Relaxed crystal structures

TiFeCoSi (R-3m), relaxed in r2SCAN:
{"group": "R-3m", "cell": {"a": 4.027, "c": 19.728}, "sites": [["Ti", "3a", 0, 0, 0], ["Fe", "6c", 0, 0, 0.1244], ["Si", "6c", 0, 0, 0.2481], ["Co", "6c", 0, 0, 0.3747], ["Ti", "3b", 0, 0, 0.5]]}

Ti2V2Mn3Co (R-3m), relaxed in r2SCAN:
{"group": "R-3m", "cell": {"a": 4.212, "c": 21.405}, "sites": [["Mn", "3a", 0, 0, 0], ["Ti", "6c", 0, 0, 0.1272], ["Mn", "6c", 0, 0, 0.2553], ["V", "6c", 0, 0, 0.3762], ["Co", "3b", 0, 0, 0.5]]}

Ti4Mo3Co (R-3m), relaxed in r2SCAN:
{"group": "R-3m", "cell": {"a": 4.437, "c": 21.155}, "sites": [["Mo", "3a", 0, 0, 0], ["Ti", "6c", 0, 0, 0.1277], ["Mo", "6c", 0, 0, 0.251], ["Ti", "6c", 0, 0, 0.3776], ["Co", "3b", 0, 0, 0.5]]}

V4Mn2CoSi (R-3m), relaxed in r2SCAN:
{"group": "R-3m", "cell": {"a": 4.189, "c": 20.583}, "sites": [["Si", "3a", 0, 0, 0], ["V", "6c", 0, 0, 0.1271], ["Mn", "6c", 0, 0, 0.2539], ["V", "6c", 0, 0, 0.3778], ["Co", "3b", 0, 0, 0.5]]}

V4Mn3Co (R-3m), relaxed in r2SCAN:
{"group": "R-3m", "cell": {"a": 4.097, "c": 20.061}, "sites": [["Mn", "3a", 0, 0, 0], ["V", "6c", 0, 0, 0.1247], ["Mn", "6c", 0, 0, 0.2492], ["V", "6c", 0, 0, 0.375], ["Co", "3b", 0, 0, 0.5]]}

Ti4Fe3Co (R-3m), relaxed in r2SCAN:
{"group": "R-3m", "cell": {"a": 4.193, "c": 20.555}, "sites": [["Fe", "3a", 0, 0, 0], ["Ti", "6c", 0, 0, 0.1242], ["Fe", "6c", 0, 0, 0.2497], ["Ti", "6c", 0, 0, 0.3744], ["Co", "3b", 0, 0, 0.5]]}

Ti4CoBe3 (R-3m), relaxed in r2SCAN:
{"group": "R-3m", "cell": {"a": 4.173, "c": 20.484}, "sites": [["Be", "3a", 0, 0, 0], ["Ti", "6c", 0, 0, 0.123], ["Be", "6c", 0, 0, 0.2475], ["Ti", "6c", 0, 0, 0.3731], ["Co", "3b", 0, 0, 0.5]]}

Ti2Mo4CoAl (R-3m), relaxed in r2SCAN:
{"group": "R-3m", "cell": {"a": 4.371, "c": 21.898}, "sites": [["Al", "3a", 0, 0, 0], ["Ti", "6c", 0, 0, 0.1276], ["Mo", "6c", 0, 0, 0.2543], ["Mo", "6c", 0, 0, 0.3805], ["Co", "3b", 0, 0, 0.5]]}

Ti2Mo3CoAl2 (C2/m), relaxed in r2SCAN:
{"group": "C2/m", "cell": {"a": 7.533, "b": 4.583, "c": 7.158, "beta": 104.58}, "sites": [["Ti", "4i", 0.1366, 0, 0.3766], ["Mo", "2a", 0, 0, 0], ["Mo", "4i", 0.229, 0, 0.7754], ["Co", "2d", 0, 0.5, 0.5], ["Al", "4i", 0.4065, 0, 0.1539]]}

Ti4Mo2CoAl (R-3m), relaxed in r2SCAN:
{"group": "R-3m", "cell": {"a": 4.397, "c": 21.543}, "sites": [["Al", "3a", 0, 0, 0], ["Ti", "6c", 0, 0, 0.1285], ["Mo", "6c", 0, 0, 0.252], ["Ti", "6c", 0, 0, 0.3805], ["Co", "3b", 0, 0, 0.5]]}

Ti4Mn2CoSn (R-3m), relaxed in r2SCAN:
{"group": "R-3m", "cell": {"a": 4.428, "c": 21.862}, "sites": [["Sn", "3a", 0, 0, 0], ["Ti", "6c", 0, 0, 0.131], ["Mn", "6c", 0, 0, 0.2544], ["Ti", "6c", 0, 0, 0.3864], ["Co", "3b", 0, 0, 0.5]]}
